Relaxed point defects in Al7BN8 (Cm)

Each is one defect in a periodic cell, named by the atoms that it adds and removes. Nearby atoms may have rearranged, and its site needn't be the most stable one. Unless it was free, the lattice is the bulk crystal's, which may come from another functional.

One interstitial Be atom (Al42B6BeN48, charge -1, atomic moments summing to 0.5 μB), loosely relaxed in r2SCAN:
97
Lattice="9.7652 0 0.0056 4.8826 -9.1364 0.0028 -0.0178 0 -10.5572" pbc="T T T"
N 8.008 -9.106 -10.542
Al 9.877 -9.11 -10.525
Al 5.015 -6.06 -10.546
Al 9.717 -6.06 -10.486
N 12.903 -6.065 -10.514
Al 4.874 -3.042 -10.545
N 7.998 -3.033 -10.521
Al 9.871 -3.047 -10.546
N 5.493 -7.609 -9.659
Al 2.443 -1.501 -9.735
Al 7.338 -1.531 -9.66
N 10.325 -1.495 -9.659
Al 7.393 -7.567 -9.645
N 10.398 -7.59 -9.635
Al 12.263 -7.56 -9.635
Al 2.489 -4.582 -9.621
Al 7.395 -4.552 -9.6
N 10.383 -4.554 -9.622
N 5.501 -4.525 -9.632
N 5.461 -1.523 -9.632
Al 4.945 -7.593 -7.884
Al 9.715 -7.319 -7.924
Al 9.708 -4.656 -7.862
Al 9.69 -1.613 -7.896
N 2.956 -1.53 -7.91
Al 4.896 -1.496 -7.868
N 7.714 -8.061 -7.81
N 12.801 -7.47 -7.786
N 3.085 -4.692 -7.79
Al 4.997 -4.563 -7.847
N 7.793 -1.552 -7.8
N 7.815 -4.21 -7.739
B 2.108 -0.227 -7.586
Al 7.514 -6.066 -7.143
N 0.668 -0.097 -7.1
Al 12.156 -9.051 -6.97
N 5.616 -6.099 -7.03
B 12.287 -6.045 -6.973
Al 2.443 -3.102 -6.993
N 10.365 -3.088 -7.021
N 5.644 -2.978 -6.992
B 7.277 -2.953 -7.008
N 10.193 -9.035 -6.913
N 10.741 -6.038 -6.95
Be 8.458 -8.768 -6.568
N 12.85 -6.049 -5.372
N 7.884 -2.986 -5.38
Al 5.001 -9.134 -5.293
Al 4.969 -6.07 -5.307
N 8.047 -6.07 -5.293
Al 9.937 -6.062 -5.258
N 3.128 -3 -5.263
Al 9.778 -3.03 -5.286
N 12.861 -9.098 -5.249
Al 5.008 -3.015 -5.242
N 8.107 -9.079 -5.003
Al 9.964 -9.106 -5.011
N 5.532 -7.593 -4.382
N 5.533 -4.567 -4.372
Al 7.415 -4.559 -4.405
Al 2.531 -4.512 -4.366
N 10.405 -1.515 -4.364
Al 12.35 -7.569 -4.331
Al 7.422 -7.516 -4.306
N 10.495 -7.534 -4.271
N 10.413 -4.511 -4.347
Al 2.533 -1.522 -4.317
N 5.585 -1.539 -4.277
Al 7.443 -1.486 -4.327
Al 4.988 -7.601 -2.587
N 7.945 -4.649 -2.556
Al 9.859 -4.559 -2.575
Al 4.984 -4.538 -2.593
Al 9.874 -1.489 -2.573
N 12.847 -7.71 -2.489
Al 9.866 -7.539 -2.527
N 7.944 -7.419 -2.491
N 3.067 -4.426 -2.526
N 3.056 -1.655 -2.483
Al 4.973 -1.53 -2.532
N 7.962 -1.367 -2.491
N 5.713 -6.064 -1.759
N 5.576 -9.11 -1.724
Al 7.414 -9.095 -1.71
N 10.603 -9.11 -1.726
B 12.254 -9.111 -1.699
B 7.365 -6.058 -1.73
Al 12.284 -6.059 -1.676
N 10.443 -6.042 -1.656
B 2.483 -3.036 -1.713
N 5.567 -3.04 -1.696
Al 7.407 -3.035 -1.697
N 10.606 -3.025 -1.738
N 7.85 -6.044 -0.215
N 12.76 -9.115 -0.12
N 2.995 -3.05 -0.146
Al 4.893 -9.11 -0.008

One interstitial Be atom (Al42B6BeN48, charge +1, atomic moments summing to 0.5 μB), loosely relaxed in r2SCAN:
97
Lattice="9.7652 0 0.0056 4.8826 -9.1364 0.0028 -0.0178 0 -10.5572" pbc="T T T"
Al 5.037 -6.097 -10.527
N 12.933 -6.115 -10.53
N 8.025 -3.07 -10.517
Al 9.903 -3.062 -10.543
Al 4.894 -3.048 -10.541
N 3.139 -0.013 -10.535
Al 5.014 -0.001 -10.526
Al 2.563 -4.601 -9.692
Al 7.414 -4.605 -9.678
N 10.473 -4.616 -9.72
Al 2.482 -1.503 -9.673
Al 7.382 -7.664 -9.649
N 5.505 -7.647 -9.624
N 10.376 -7.584 -9.621
Al 12.264 -7.586 -9.626
N 5.524 -4.542 -9.607
Al 7.356 -1.581 -9.645
N 5.481 -1.548 -9.601
N 10.363 -1.503 -9.64
N 8.169 -4.754 -7.97
Al 10.046 -4.767 -7.968
Al 9.818 -7.648 -7.854
Al 4.848 -1.475 -7.854
Al 9.904 -1.471 -7.87
N 7.906 -7.81 -7.79
Al 4.967 -7.58 -7.85
N 12.823 -7.508 -7.771
N 3.02 -4.682 -7.807
Al 4.966 -4.546 -7.834
N 7.93 -1.685 -7.758
N 2.945 -1.422 -7.8
Be 8.464 -3.34 -7.206
N 5.694 -9.119 -6.989
B 7.322 -9.134 -6.992
Al 7.419 -6.151 -7.005
N 10.66 -6.176 -6.978
B 12.251 -6.173 -6.952
N 5.571 -6.062 -6.991
Al 2.444 -3.072 -6.988
N 10.26 -3.114 -7.025
N 5.515 -0.002 -6.994
Al 12.238 -9.129 -6.921
N 5.593 -2.952 -6.945
B 6.973 -2.381 -6.602
N 12.774 -6.099 -5.381
N 7.882 -3.03 -5.416
N 2.976 -0.009 -5.399
Al 4.904 -6.084 -5.27
N 8.026 -6.093 -5.268
N 3.042 -3.05 -5.251
Al 4.873 -0.002 -5.264
Al 5.011 -9.111 -5.233
N 12.915 -9.111 -5.218
Al 9.898 -6.109 -5.249
Al 4.906 -3.028 -5.198
Al 9.811 -3.04 -5.196
Al 7.391 -7.583 -4.364
N 5.488 -4.569 -4.354
Al 7.364 -4.616 -4.372
Al 7.345 -1.449 -4.351
N 5.514 -7.574 -4.344
N 10.389 -7.647 -4.347
Al 12.269 -7.635 -4.332
Al 2.492 -4.561 -4.347
N 10.377 -4.56 -4.349
Al 2.486 -1.538 -4.345
N 5.462 -1.499 -4.317
N 10.376 -1.528 -4.341
Al 4.968 -7.622 -2.568
Al 9.849 -7.617 -2.574
Al 4.97 -4.56 -2.562
Al 9.845 -4.59 -2.568
Al 9.839 -1.505 -2.557
N 12.817 -7.754 -2.499
N 7.934 -7.501 -2.53
N 7.931 -4.689 -2.538
N 3.052 -4.45 -2.517
N 3.039 -1.656 -2.516
Al 4.952 -1.536 -2.54
N 7.923 -1.398 -2.511
N 5.554 -9.134 -1.705
N 5.726 -6.092 -1.733
B 7.356 -6.117 -1.728
N 10.449 -6.105 -1.731
Al 12.288 -6.104 -1.69
Al 7.399 -3.054 -1.695
B 2.471 -3.047 -1.727
N 5.561 -3.049 -1.698
N 10.6 -3.046 -1.742
Al 2.512 -0.002 -1.703
N 5.719 -0.004 -1.719
B 7.346 -0.01 -1.709
N 7.886 -6.127 -0.17
N 3.017 -3.04 -0.135
N 7.869 -0.018 -0.091
Al 4.883 -9.131 0.002
Al 9.788 -6.11 -0.028

One interstitial Na atom (Al42B6N48Na, charge +1), loosely relaxed in r2SCAN:
97
Lattice="9.7652 0 0.0056 4.8826 -9.1364 0.0028 -0.0178 0 -10.5572" pbc="T T T"
Al 4.883 -9.118 -10.534
Al 9.892 -9.122 -10.519
Al 5.05 -6.102 -10.544
N 12.953 -6.099 -10.533
N 8.025 -3.079 -10.458
Al 4.911 -3.029 -10.536
Al 9.918 -3.047 -10.527
N 3.137 -0.002 -10.535
Al 7.435 -4.721 -9.794
N 10.536 -4.589 -9.754
Al 2.602 -4.576 -9.698
N 5.542 -7.628 -9.625
Al 7.433 -7.617 -9.641
N 10.382 -7.576 -9.624
Al 12.264 -7.558 -9.626
N 5.556 -4.539 -9.613
Al 7.356 -1.553 -9.607
Al 2.478 -1.489 -9.649
N 5.489 -1.532 -9.599
N 10.346 -1.496 -9.603
N 8.347 -5.484 -8.372
Al 10.077 -4.806 -8.022
Al 4.986 -7.611 -7.864
Al 9.779 -7.596 -7.867
Al 4.865 -1.441 -7.86
N 7.891 -8.021 -7.774
N 12.859 -7.448 -7.782
N 3.075 -4.676 -7.801
Al 4.984 -4.562 -7.848
Al 9.82 -1.553 -7.826
N 2.973 -1.487 -7.784
N 7.849 -1.559 -7.671
Al 7.414 -6.408 -7.067
Na 7.972 -3.998 -7.07
N 10.406 -9.106 -6.973
N 10.714 -6.171 -6.972
N 5.601 -6.074 -6.997
N 10.292 -3.174 -7.028
Al 2.437 -3.101 -6.977
B 2.437 -0.106 -7.002
N 0.784 -0.042 -6.99
Al 12.239 -8.972 -6.923
B 12.282 -6.129 -6.948
N 5.709 -2.904 -6.919
B 7.054 -2.316 -6.61
N 12.791 -6.06 -5.368
N 2.971 -0.009 -5.387
Al 9.744 -9.096 -5.251
Al 4.912 -6.063 -5.271
Al 9.915 -6.06 -5.267
N 8.018 -6.017 -5.343
N 7.791 -2.829 -5.306
Al 4.995 -9.107 -5.235
N 12.878 -9.069 -5.203
N 3.076 -3.025 -5.248
Al 4.932 -2.997 -5.171
Al 9.768 -2.989 -5.235
N 5.513 -7.56 -4.363
Al 7.39 -7.561 -4.395
N 5.489 -4.549 -4.354
N 10.361 -4.509 -4.359
N 10.38 -7.598 -4.349
Al 12.26 -7.58 -4.317
Al 7.35 -4.556 -4.344
Al 2.487 -4.521 -4.343
Al 2.483 -1.524 -4.337
N 10.37 -1.509 -4.332
N 5.469 -1.448 -4.305
Al 7.345 -1.345 -4.206
Al 4.963 -7.609 -2.578
Al 9.847 -7.586 -2.573
N 7.931 -7.498 -2.59
N 7.938 -4.652 -2.556
Al 9.852 -4.564 -2.567
Al 4.963 -4.542 -2.562
N 12.815 -7.726 -2.49
N 3.05 -4.423 -2.514
N 3.037 -1.643 -2.508
Al 4.942 -1.511 -2.526
Al 9.856 -1.488 -2.541
N 7.94 -1.36 -2.43
N 5.714 -6.08 -1.766
B 7.355 -6.134 -1.793
N 5.557 -9.109 -1.696
Al 7.396 -9.115 -1.701
N 10.603 -9.116 -1.707
B 12.234 -9.117 -1.666
N 10.446 -6.082 -1.722
Al 12.283 -6.075 -1.682
B 2.477 -3.022 -1.716
N 5.571 -3.031 -1.698
Al 7.411 -3.039 -1.665
N 10.601 -3.022 -1.729
N 7.874 -6.165 -0.336
N 12.761 -9.131 -0.062
N 3.041 -3.012 -0.134
Al 9.763 -6.084 -0.001

One interstitial Na atom (Al42B6N48Na, charge -1), loosely relaxed in r2SCAN:
97
Lattice="9.7652 0 0.0056 4.8826 -9.1364 0.0028 -0.0178 0 -10.5572" pbc="T T T"
Al 9.88 -9.108 -10.543
Al 5.024 -6.103 -10.545
N 12.921 -6.076 -10.52
Al 9.896 -3.048 -10.54
N 3.127 -0.037 -10.538
Al 2.529 -4.578 -9.67
Al 7.422 -4.645 -9.726
N 10.449 -4.58 -9.676
N 5.527 -4.542 -9.66
Al 2.484 -1.518 -9.658
N 5.488 -1.521 -9.655
Al 7.362 -1.526 -9.725
Al 7.388 -7.688 -9.645
N 5.507 -7.644 -9.622
N 10.383 -7.572 -9.625
Al 12.264 -7.549 -9.627
N 10.368 -1.499 -9.629
N 8.126 -5.07 -8.1
Al 4.96 -7.607 -7.858
Al 9.86 -7.602 -7.86
Al 4.946 -4.571 -7.921
Al 9.876 -4.646 -7.908
N 7.891 -1.455 -7.879
Al 9.836 -1.538 -7.85
Al 4.893 -1.424 -7.902
N 7.95 -7.969 -7.812
N 12.83 -7.427 -7.779
N 3.067 -4.674 -7.803
N 3.005 -1.451 -7.8
Al 7.474 -6.408 -7.051
N 10.439 -9.105 -6.981
N 5.591 -6.093 -7.005
N 10.668 -6.106 -6.992
B 12.262 -6.086 -6.97
Al 2.471 -3.071 -6.977
N 10.386 -3.085 -7.008
N 5.698 -2.884 -7.049
B 2.472 -0.08 -7.012
N 0.819 -0.013 -7.007
Al 12.274 -8.999 -6.931
B 7.215 -2.383 -6.922
Na 6.921 -4.457 -6.352
N 7.885 -2.763 -5.686
N 12.798 -6.065 -5.377
N 3.009 -0.002 -5.396
Al 9.796 -9.115 -5.25
Al 4.925 -6.078 -5.257
Al 9.912 -6.07 -5.258
N 8.031 -6.048 -5.251
N 3.135 -3.032 -5.256
Al 9.712 -3.003 -5.251
Al 5.014 -9.12 -5.242
N 12.905 -9.11 -5.207
Al 4.993 -2.973 -5.217
N 5.527 -7.575 -4.351
Al 2.503 -4.524 -4.356
N 5.585 -4.54 -4.383
N 10.39 -4.53 -4.369
N 10.408 -1.515 -4.356
Al 7.408 -7.562 -4.34
N 10.402 -7.608 -4.347
Al 12.283 -7.619 -4.323
Al 2.507 -1.537 -4.35
N 5.533 -1.464 -4.331
Al 7.456 -1.559 -4.231
Al 7.521 -4.426 -4.065
Al 4.966 -7.635 -2.57
Al 9.853 -7.576 -2.567
Al 5.014 -4.558 -2.58
Al 9.809 -4.533 -2.577
Al 5.006 -1.508 -2.556
Al 9.795 -1.541 -2.586
N 12.824 -7.667 -2.5
N 7.948 -7.572 -2.528
N 3.085 -4.426 -2.53
N 3.078 -1.667 -2.519
N 7.912 -1.189 -2.392
N 7.928 -4.92 -2.339
Al 7.481 -3.032 -1.844
N 10.594 -9.084 -1.713
B 12.25 -9.056 -1.68
B 7.381 -6.197 -1.672
N 5.708 -6.126 -1.733
N 10.455 -6.058 -1.719
Al 12.291 -6.048 -1.692
B 2.499 -3.033 -1.73
N 5.604 -3.037 -1.732
N 10.638 -3.033 -1.724
N 0.675 -0.019 -1.72
Al 2.514 -0.042 -1.712
N 7.88 -6.211 -0.158
N 12.766 -9.074 -0.081
N 3.041 -3.039 -0.131
Al 4.895 -9.133 -0.003
Al 9.777 -6.078 -0.002
N 8.036 -3.059 0.002
Al 4.94 -3.037 -0.025

One interstitial Na atom (Al42B6N48Na, charge -3), loosely relaxed in r2SCAN:
97
Lattice="9.7652 0 0.0056 4.8826 -9.1364 0.0028 -0.0178 0 -10.5572" pbc="T T T"
N 8.018 -9.082 -10.482
Al 9.699 -6.097 -10.507
N 8.02 -3.108 -10.49
Al 4.883 -3.049 -10.535
Al 9.889 -3.049 -10.501
Al 0.003 -0.004 -10.532
Al 5.006 -0.004 -10.509
N 5.521 -7.627 -9.683
Al 12.298 -7.577 -9.683
Al 2.522 -4.601 -9.704
N 5.542 -4.551 -9.684
N 10.414 -7.606 -9.617
Al 7.416 -7.46 -9.603
Al 7.443 -4.725 -9.593
N 10.404 -4.585 -9.603
N 5.489 -1.558 -9.595
Al 7.374 -1.619 -9.601
N 10.381 -1.496 -9.593
Al 2.499 -1.447 -9.589
Al 9.518 -7.641 -7.971
Al 5.21 -7.661 -7.873
N 12.99 -7.455 -7.865
N 3.223 -4.687 -7.907
Al 9.63 -4.552 -7.887
Al 5.221 -4.509 -7.884
N 7.935 -1.61 -7.775
Al 9.841 -1.594 -7.824
Al 4.925 -1.476 -7.824
N 7.707 -8.029 -7.715
N 7.762 -4.187 -7.718
N 3.022 -1.501 -7.741
B 3.31 -6.009 -7.178
Al 7.596 -6.088 -7.134
N 10.426 -9.057 -7.012
N 5.617 -6.083 -7.025
N 9.693 -6.105 -6.978
N 10.424 -3.127 -6.984
Al 7.453 -0.024 -7.003
Al 2.514 -3.16 -6.948
B 7.314 -2.959 -6.943
N 5.671 -2.944 -6.94
N 0.761 -0.108 -6.938
B 2.409 -0.129 -6.94
Na 11.37 -7.142 -6.365
N 3.211 -6 -5.697
Al 9.744 -9.113 -5.252
Al 5.033 -6.071 -5.259
N 7.859 -2.965 -5.345
N 2.963 -0.068 -5.344
N 12.822 -9.03 -5.208
N 7.748 -6.08 -5.18
N 3.076 -3.112 -5.192
Al 9.768 -3.068 -5.25
Al 4.936 -3.013 -5.216
Al 0.05 -0.02 -5.217
Al 9.575 -6.036 -5.137
Al 7.309 -7.641 -4.354
N 10.367 -7.573 -4.366
N 5.445 -7.634 -4.33
Al 2.558 -4.748 -4.27
N 10.363 -4.572 -4.343
N 5.462 -4.525 -4.326
Al 7.311 -4.521 -4.348
Al 2.465 -1.603 -4.308
N 10.344 -1.559 -4.317
N 5.469 -1.467 -4.325
Al 7.354 -1.429 -4.306
Al 12.385 -7.427 -4.12
Al 9.855 -7.597 -2.563
N 7.929 -7.518 -2.575
N 7.929 -4.668 -2.571
Al 4.875 -4.549 -2.564
Al 4.895 -7.623 -2.547
Al 9.86 -4.573 -2.549
N 3.029 -1.591 -2.475
Al 4.937 -1.528 -2.54
N 7.913 -1.455 -2.47
Al 9.821 -1.514 -2.533
N 3.003 -4.236 -2.396
N 12.785 -7.956 -2.339
Al 12.305 -6.074 -1.877
N 5.685 -6.082 -1.791
B 7.354 -6.081 -1.818
N 5.548 -9.134 -1.691
Al 7.39 -9.087 -1.659
N 10.436 -6.09 -1.684
Al 7.386 -3.1 -1.662
B 2.476 -2.983 -1.672
N 5.543 -3.044 -1.698
N 10.574 -3.015 -1.689
N 5.692 -0.023 -1.696
B 7.359 -0.072 -1.644
N 7.85 -6.091 -0.388
N 12.921 -6.088 -0.052
N 3.001 -2.984 -0.061
Al 5.037 -6.086 -0.015
N 7.883 -0.073 -0.041

One interstitial Na atom (Al42B6N48Na, charge -2, atomic moments summing to 0.4 μB), loosely relaxed in r2SCAN:
97
Lattice="9.7652 0 0.0056 4.8826 -9.1364 0.0028 -0.0178 0 -10.5572" pbc="T T T"
N 8.01 -9.107 -10.492
Al 9.749 -6.095 -10.541
N 8.013 -3.08 -10.5
Al 4.868 -3.04 -10.543
Al 9.886 -3.044 -10.507
Al 5.001 -0.009 -10.519
Al 9.751 -0.012 -10.534
N 5.504 -7.632 -9.685
Al 12.281 -7.573 -9.683
Al 2.509 -4.599 -9.704
N 5.527 -4.545 -9.685
N 10.384 -7.6 -9.611
Al 7.376 -7.548 -9.643
Al 7.406 -4.635 -9.63
N 10.384 -4.592 -9.601
N 5.483 -1.554 -9.596
Al 7.366 -1.6 -9.603
Al 2.49 -1.465 -9.597
N 10.375 -1.497 -9.596
Al 9.547 -7.676 -7.945
Al 5.177 -7.648 -7.875
N 12.977 -7.454 -7.868
N 3.214 -4.681 -7.908
Al 5.193 -4.519 -7.883
Al 9.657 -4.54 -7.872
N 7.719 -7.977 -7.767
N 7.775 -4.236 -7.761
N 7.931 -1.624 -7.774
Al 9.842 -1.584 -7.827
Al 4.925 -1.493 -7.825
N 3.019 -1.477 -7.749
B 3.295 -6.005 -7.175
Al 7.6 -6.091 -7.058
N 10.43 -9.076 -7.013
N 5.637 -6.083 -7.021
N 9.677 -6.113 -6.995
N 10.429 -3.115 -6.986
N 5.679 -2.966 -6.95
B 7.314 -2.979 -6.957
N 0.768 -0.087 -6.953
B 2.404 -0.106 -6.957
Al 7.453 -0.033 -6.993
Al 2.516 -3.144 -6.948
Na 11.367 -7.149 -6.353
N 3.211 -5.997 -5.695
N 7.866 -2.986 -5.357
N 2.969 -0.043 -5.359
Al 9.754 -9.115 -5.247
N 12.836 -9.033 -5.208
Al 5.032 -6.069 -5.248
N 7.767 -6.079 -5.153
N 3.086 -3.108 -5.201
Al 9.776 -3.066 -5.25
Al 4.948 -3.017 -5.217
Al 0.064 -0.015 -5.219
Al 9.594 -6.042 -5.135
N 10.376 -7.575 -4.361
N 5.45 -7.633 -4.322
Al 7.311 -7.635 -4.327
Al 2.569 -4.737 -4.273
N 10.37 -4.571 -4.346
N 5.47 -4.524 -4.319
Al 7.316 -4.526 -4.32
Al 2.472 -1.597 -4.324
N 10.35 -1.556 -4.323
N 5.475 -1.471 -4.329
Al 7.359 -1.436 -4.318
Al 12.402 -7.43 -4.127
Al 9.866 -7.604 -2.559
Al 4.874 -4.559 -2.562
Al 9.872 -4.566 -2.552
Al 4.893 -7.613 -2.542
N 7.936 -7.508 -2.537
N 7.939 -4.677 -2.531
N 3.027 -1.592 -2.489
Al 4.935 -1.534 -2.548
N 7.914 -1.453 -2.48
Al 9.822 -1.509 -2.54
N 3 -4.238 -2.398
N 12.781 -7.957 -2.34
Al 12.315 -6.077 -1.886
N 5.709 -6.083 -1.76
B 7.362 -6.081 -1.77
N 5.546 -9.131 -1.693
Al 7.387 -9.104 -1.669
N 10.446 -6.088 -1.699
Al 7.383 -3.084 -1.671
B 2.466 -2.981 -1.678
N 5.541 -3.047 -1.699
N 10.573 -3.012 -1.692
N 5.692 -0.03 -1.7
B 7.349 -0.076 -1.648
N 7.88 -6.092 -0.278
N 12.906 -6.086 -0.051
N 2.99 -2.993 -0.063
Al 5.016 -6.085 -0.007
N 7.87 -0.063 -0.038

One interstitial Na atom (Al42B6N48Na, atomic moments summing to 0.6 μB), loosely relaxed in r2SCAN:
97
Lattice="9.7652 0 0.0056 4.8826 -9.1364 0.0028 -0.0178 0 -10.5572" pbc="T T T"
Al 4.881 -9.124 -10.537
Al 9.895 -9.126 -10.513
Al 5.043 -6.105 -10.538
N 12.947 -6.104 -10.523
N 8.025 -3.085 -10.476
Al 4.915 -3.034 -10.532
Al 9.918 -3.049 -10.529
N 3.138 -0.007 -10.533
Al 7.432 -4.726 -9.806
Al 2.595 -4.582 -9.684
N 10.527 -4.588 -9.741
N 5.531 -7.633 -9.621
Al 7.42 -7.63 -9.636
N 10.381 -7.577 -9.624
Al 12.265 -7.57 -9.609
N 5.556 -4.546 -9.612
Al 7.367 -1.555 -9.6
Al 2.482 -1.495 -9.645
N 5.491 -1.536 -9.596
N 10.358 -1.499 -9.616
N 8.335 -5.441 -8.353
Al 10.052 -4.783 -7.997
Al 4.975 -7.613 -7.85
Al 9.77 -7.579 -7.869
N 7.878 -7.991 -7.776
N 12.844 -7.464 -7.764
N 3.073 -4.679 -7.8
Al 4.987 -4.544 -7.833
N 2.974 -1.474 -7.788
Al 9.818 -1.544 -7.834
Al 4.874 -1.447 -7.842
N 7.892 -1.536 -7.729
Na 7.861 -3.808 -7.249
Al 7.419 -6.366 -7.053
N 10.379 -9.074 -6.988
N 10.709 -6.159 -6.97
N 5.597 -6.073 -6.996
B 12.279 -6.139 -6.952
N 10.309 -3.161 -7.031
Al 2.446 -3.093 -6.976
B 2.435 -0.092 -7.007
N 0.796 -0.037 -6.992
Al 12.225 -9.041 -6.9
N 5.675 -2.917 -6.93
B 7.012 -2.155 -6.506
N 12.795 -6.063 -5.363
N 2.972 -0.013 -5.383
Al 9.747 -9.107 -5.26
Al 4.917 -6.066 -5.269
Al 9.918 -6.07 -5.264
N 8.027 -6.045 -5.325
N 7.847 -2.906 -5.267
Al 5.012 -9.111 -5.234
N 12.916 -9.05 -5.184
N 3.078 -3.033 -5.243
Al 4.941 -2.996 -5.19
Al 9.763 -3.016 -5.242
N 5.526 -7.561 -4.356
Al 7.397 -7.571 -4.392
N 5.496 -4.553 -4.355
Al 7.371 -4.556 -4.364
N 10.378 -4.527 -4.351
N 10.388 -7.609 -4.345
Al 12.27 -7.585 -4.316
Al 2.494 -4.527 -4.344
Al 2.49 -1.534 -4.338
N 5.444 -1.452 -4.291
N 10.382 -1.523 -4.339
Al 7.335 -1.379 -4.285
Al 4.964 -7.613 -2.579
Al 9.853 -7.593 -2.57
N 7.936 -7.507 -2.582
N 7.937 -4.672 -2.553
Al 9.851 -4.572 -2.57
Al 4.971 -4.545 -2.567
Al 9.845 -1.492 -2.558
N 12.817 -7.724 -2.486
N 3.054 -4.43 -2.509
N 3.036 -1.65 -2.499
Al 4.944 -1.518 -2.522
N 7.927 -1.358 -2.458
N 5.715 -6.086 -1.759
B 7.361 -6.139 -1.787
N 5.555 -9.117 -1.701
Al 7.395 -9.123 -1.699
N 10.601 -9.12 -1.704
B 12.236 -9.13 -1.675
N 10.449 -6.084 -1.717
Al 12.286 -6.08 -1.676
B 2.479 -3.026 -1.714
N 5.572 -3.038 -1.694
Al 7.412 -3.037 -1.684
N 10.6 -3.027 -1.733
N 7.88 -6.176 -0.323
N 3.042 -3.021 -0.128
N 7.88 0.001 -0.074
Al 9.771 -6.087 0.005

One interstitial S atom (Al42B6N48S, charge -2), loosely relaxed in r2SCAN:
97
Lattice="9.7652 0 0.0056 4.8826 -9.1364 0.0028 -0.0178 0 -10.5572" pbc="T T T"
N 7.943 -3.077 -10.535
N 3.061 -0.005 -10.538
Al 12.217 -7.64 -9.818
Al 2.452 -4.578 -9.823
N 5.461 -7.646 -9.658
Al 7.331 -7.647 -9.666
N 10.337 -7.629 -9.713
N 5.461 -4.571 -9.659
Al 7.332 -4.571 -9.666
N 10.337 -4.588 -9.714
N 5.439 -1.58 -9.631
Al 7.317 -1.602 -9.625
Al 2.435 -1.48 -9.627
N 10.322 -1.499 -9.629
N 12.749 -7.54 -8.011
N 2.982 -4.679 -8.017
Al 9.771 -7.67 -7.943
Al 4.925 -7.599 -7.884
Al 4.924 -4.617 -7.884
Al 9.771 -4.547 -7.944
Al 4.918 -1.533 -7.859
Al 9.8 -1.547 -7.856
N 7.873 -7.771 -7.824
N 7.875 -4.449 -7.825
N 7.883 -1.671 -7.791
N 3.002 -1.412 -7.793
B 12.091 -6.11 -7.465
N 10.464 -6.108 -7.207
Al 12.245 -9.12 -6.998
N 5.524 -6.108 -6.966
Al 7.369 -6.11 -6.982
Al 2.478 -3.099 -7.004
N 5.668 -3.065 -7.033
B 7.321 -3.062 -7.005
N 10.403 -3.079 -7.024
N 0.786 -0.014 -7.036
B 2.438 -0.021 -7.007
N 5.521 0 -7.026
S 12.627 -6.109 -5.761
N 7.885 -3.057 -5.434
N 3.002 -0.025 -5.437
N 8.068 -6.108 -5.278
Al 9.97 -6.108 -5.302
N 3.129 -3.078 -5.255
Al 5.015 -3.067 -5.266
Al 9.778 -3.069 -5.288
Al 0.132 -0.013 -5.269
Al 4.895 -0.01 -5.291
N 8.011 -0.003 -5.252
Al 4.956 -6.108 -5.092
N 5.609 -7.679 -4.366
N 10.39 -7.664 -4.351
Al 7.444 -7.611 -4.365
Al 7.444 -4.607 -4.364
N 10.391 -4.551 -4.351
N 5.608 -4.537 -4.366
Al 2.487 -1.556 -4.381
N 10.37 -1.567 -4.375
N 5.488 -1.512 -4.378
Al 7.371 -1.527 -4.378
Al 12.304 -7.701 -4.15
Al 2.54 -4.516 -4.156
N 3.602 -6.108 -3.527
Al 9.869 -7.647 -2.564
Al 4.806 -7.546 -2.646
Al 4.806 -4.671 -2.646
Al 9.868 -4.569 -2.565
Al 4.906 -1.594 -2.594
Al 9.79 -1.485 -2.592
N 7.958 -7.486 -2.514
N 7.956 -4.734 -2.513
N 3 -1.552 -2.546
N 7.884 -1.529 -2.542
N 12.686 -8.069 -2.354
N 2.92 -4.15 -2.358
Al 12.343 -6.109 -1.889
N 10.47 -6.108 -1.757
N 5.491 -9.094 -1.746
Al 7.331 -9.088 -1.723
N 5.756 -6.108 -1.741
B 7.341 -6.109 -1.745
N 5.491 -3.122 -1.746
Al 7.33 -3.131 -1.723
N 10.515 -2.974 -1.72
B 2.403 -2.927 -1.681
B 7.286 -0.156 -1.679
N 5.634 -0.104 -1.722
N 7.877 -6.109 -0.111
Al 9.766 -6.109 -0.057
N 12.896 -6.109 -0.093
N 2.951 -2.962 -0.103
N 7.834 -0.12 -0.1
Al 5.006 -6.109 -0.03
Al 4.846 -3.069 -0.03
Al 9.829 -3.025 0.001
Al 4.947 -0.056 -0.002
Al 9.729 -0.011 -0.027
